Relaxed structures: Fm-3m HgF2(111) on C2/c ZrMo2O8(20-1)

4 cells of HgF2(111) on 1 of ZrMo2O8(20-1), with [01-1] along [1-12]; the film is strained by +0.2% and −3.5% in the plane and +2.9% along its normal. The learned potential PET-MAD placed the film on the substrate, for up to three pairs of terminations. DFT then relaxed up to 6 Å on each side of the interface, with the rest of the substrate held and the rest of the film rigid, and the same atoms of each slab alone.

The interface (56 F, 28 Hg, 14 Mo, 56 O and 7 Zr atoms), relaxed in r2SCAN+rVV10:
161
Lattice="7.6354 0 0 -3.5977 6.7347 0 0 0 56" pbc="T T F"
O 0.929 1.634 6.989
O 3.979 4.65 7.538
O 0.951 5.08 7.799
O 6.562 0.326 8.276
Mo 2.72 5.354 8.453
Mo 0.837 1.684 8.665
Zr -0.742 5.107 8.887
O -0.652 3.045 8.999
O 2.068 2.796 9.087
O -2.042 6.686 9.234
O 3.27 5.142 10.174
O 0.58 5.867 10.193
O 4.703 1.836 10.605
O -0.061 1.362 10.666
O -1.761 4.481 10.664
Mo 6.156 2.631 10.913
Zr -3.094 6.199 11.396
Mo 0.744 6.066 11.988
O 2.475 0.007 12.075
O 2.492 6.571 12.281
O 0.6 4.526 12.616
O -1.344 2.558 12.682
O 4.366 4.685 12.854
O 0.554 0.717 13.405
O 2.455 2.802 13.362
O 4.185 0.552 13.556
Mo 2.316 1.175 13.79
Zr 6.149 1.076 14.204
Mo 4.445 4.477 14.618
O 3.015 5.831 14.852
O 4.871 2.706 15.003
O -1.821 5.365 15.046
O 2.537 1.204 15.554
O -0.185 1.964 15.618
O 0.575 4.537 16.126
O 5.116 0.462 16.17
O 3.375 4.071 16.32
Mo 1.944 5.426 16.555
Zr 3.838 2.092 16.968
Mo 0.036 1.992 17.382
O 5.803 2.616 17.616
O -0.103 0.366 17.811
O 1.798 2.451 17.767
O 2.024 5.217 18.319
O 3.668 0.526 18.383
O 3.893 3.292 18.934
O -1.841 5.377 18.891
O -0.111 3.127 19.085
Mo -1.98 3.751 19.319
Zr 1.853 3.651 19.733
Mo 3.747 0.317 20.147
O 2.317 1.672 20.381
O 0.575 5.282 20.532
O 5.116 1.206 20.575
O -1.763 3.778 21.077
O 3.157 4.56 21.16
O -0.109 0.409 21.628
O 0.84 3.047 21.678
O -0.924 6.649 21.856
Mo 1.251 1.276 22.097
Zr -0.45 4.669 22.478
Mo 3.321 4.528 22.922
O 1.504 5.173 23.169
O 3.183 2.886 23.278
O -2.54 4.969 23.323
O -0.65 3.011 23.776
O 1.288 0.987 23.854
O -0.418 5.719 24.485
O 4.967 1.065 24.594
O 3.203 5.657 24.686
Mo 1.343 6.18 25.022
Zr -2.429 6.111 25.224
Mo -0.391 3.025 25.526
O 1.16 3.824 25.736
O -0.283 1.319 26.036
O -1.786 4.09 26.052
F 2.279 0.504 26.47
O 1.354 6.245 26.827
F 4.292 5.746 27.053
F 3.477 3.069 27.672
F -0.236 3.103 27.866
Hg 1.66 4.306 28.209
Hg 3.578 0.852 28.337
Hg -0.299 0.797 28.37
Hg 5.35 4.119 28.415
F -0.483 5.473 29.056
F 1.609 1.694 29.183
F 5.452 1.8 29.178
F 3.336 5.438 29.331
F 1.481 4.107 30.652
F 5.395 4.105 30.726
F -0.359 0.792 30.844
F 3.507 0.784 30.857
Hg 1.555 1.889 31.586
Hg -0.262 5.256 31.569
Hg 5.392 1.879 31.66
Hg 3.551 5.242 31.652
F 3.451 3.022 32.427
F -2.091 6.338 32.417
F 1.702 6.324 32.445
F -0.35 3.044 32.452
F 1.591 1.852 34.054
F 5.409 1.852 34.054
F -0.207 5.219 34.054
F 3.61 5.219 34.054
Hg -0.284 2.977 34.883
Hg 3.534 2.977 34.883
Hg -2.082 6.344 34.883
Hg 1.735 6.344 34.883
F -0.36 0.734 35.712
F 3.458 0.734 35.712
F -2.159 4.101 35.712
F 1.659 4.101 35.712
F -0.281 2.974 37.344
F 3.537 2.974 37.344
F -2.08 6.342 37.344
F 1.738 6.342 37.344
Hg -0.357 0.732 38.173
Hg 3.461 0.732 38.173
Hg -2.156 4.099 38.173
Hg 1.662 4.099 38.173
F 1.586 1.856 39.002
F 5.404 1.856 39.002
F -0.213 5.223 39.002
F 3.605 5.223 39.002
F -0.354 0.73 40.635
F 3.464 0.73 40.635
F -2.153 4.097 40.635
F 1.665 4.097 40.635
Hg 1.589 1.854 41.463
Hg 5.406 1.854 41.463
Hg -0.21 5.222 41.463
Hg 3.607 5.222 41.463
F -0.286 2.978 42.292
F 3.531 2.978 42.292
F -2.085 6.346 42.292
F 1.732 6.346 42.292
F 1.591 1.852 43.925
F 5.409 1.852 43.925
F -0.207 5.219 43.925
F 3.61 5.219 43.925
Hg -0.269 2.968 44.755
Hg 3.549 2.968 44.755
Hg -2.068 6.335 44.755
Hg 1.75 6.335 44.755
F -0.333 0.718 45.565
F 3.484 0.718 45.565
F -2.132 4.086 45.565
F 1.685 4.086 45.565
F -0.238 2.95 47.22
F 3.579 2.95 47.22
F -2.037 6.317 47.22
F 1.78 6.317 47.22
Hg -0.264 0.68 48.06
Hg 3.554 0.68 48.06
Hg -2.062 4.047 48.06
Hg 1.755 4.047 48.06
F 1.745 1.766 48.874
F 5.562 1.766 48.874
F -0.054 5.133 48.874
F 3.764 5.133 48.874

The strained slab of Fm-3m HgF2(111) alone (56 F and 28 Hg atoms), relaxed in r2SCAN+rVV10:
84
Lattice="7.6354 0 0 -3.5977 6.7347 0 0 0 34.56" pbc="T T F"
F -0.452 3.056 6.619
F 3.367 3.057 6.625
F -2.254 6.421 6.622
F 1.565 6.419 6.623
Hg 3.34 0.782 7.433
Hg 7.156 0.776 7.44
Hg 1.54 4.143 7.441
Hg 5.358 4.147 7.434
F 1.494 1.882 8.267
F 5.308 1.889 8.266
F -0.308 5.255 8.256
F 3.511 5.255 8.268
F 3.402 0.752 9.892
F 7.22 0.753 9.903
F 1.603 4.121 9.899
F 5.42 4.118 9.897
Hg 1.534 1.866 10.716
Hg 5.35 1.869 10.717
Hg -0.263 5.234 10.711
Hg 3.554 5.236 10.721
F -0.33 2.982 11.535
F 3.481 2.98 11.544
F -2.128 6.346 11.542
F 1.682 6.349 11.535
F 1.582 1.834 13.157
F 5.4 1.834 13.157
F -0.217 5.201 13.157
F 3.601 5.201 13.157
Hg -0.293 2.958 13.986
Hg 3.524 2.958 13.986
Hg -2.092 6.326 13.986
Hg 1.726 6.326 13.986
F -0.369 0.715 14.815
F 3.448 0.715 14.815
F -2.168 4.083 14.815
F 1.649 4.083 14.815
F -0.29 2.956 16.448
F 3.527 2.956 16.448
F -2.089 6.324 16.448
F 1.729 6.324 16.448
Hg -0.367 0.714 17.276
Hg 3.451 0.714 17.276
Hg -2.166 4.081 17.276
Hg 1.652 4.081 17.276
F 1.576 1.838 18.105
F 5.394 1.838 18.105
F -0.223 5.205 18.105
F 3.595 5.205 18.105
F -0.364 0.711 19.738
F 3.454 0.711 19.738
F -2.163 4.079 19.738
F 1.655 4.079 19.738
Hg 1.579 1.836 20.566
Hg 5.396 1.836 20.566
Hg -0.22 5.203 20.566
Hg 3.598 5.203 20.566
F -0.296 2.96 21.395
F 3.522 2.96 21.395
F -2.095 6.328 21.395
F 1.723 6.328 21.395
F 1.582 1.834 23.028
F 5.4 1.834 23.028
F -0.217 5.201 23.028
F 3.601 5.201 23.028
Hg -0.279 2.95 23.858
Hg 3.539 2.95 23.858
Hg -2.077 6.317 23.858
Hg 1.74 6.317 23.858
F -0.343 0.7 24.667
F 3.475 0.7 24.667
F -2.142 4.067 24.667
F 1.676 4.067 24.667
F -0.248 2.932 26.323
F 3.57 2.932 26.323
F -2.047 6.299 26.323
F 1.771 6.299 26.323
Hg -0.273 0.661 27.163
Hg 3.545 0.661 27.163
Hg -2.072 4.029 27.163
Hg 1.746 4.029 27.163
F 1.735 1.748 27.977
F 5.553 1.748 27.977
F -0.064 5.115 27.977
F 3.754 5.115 27.977
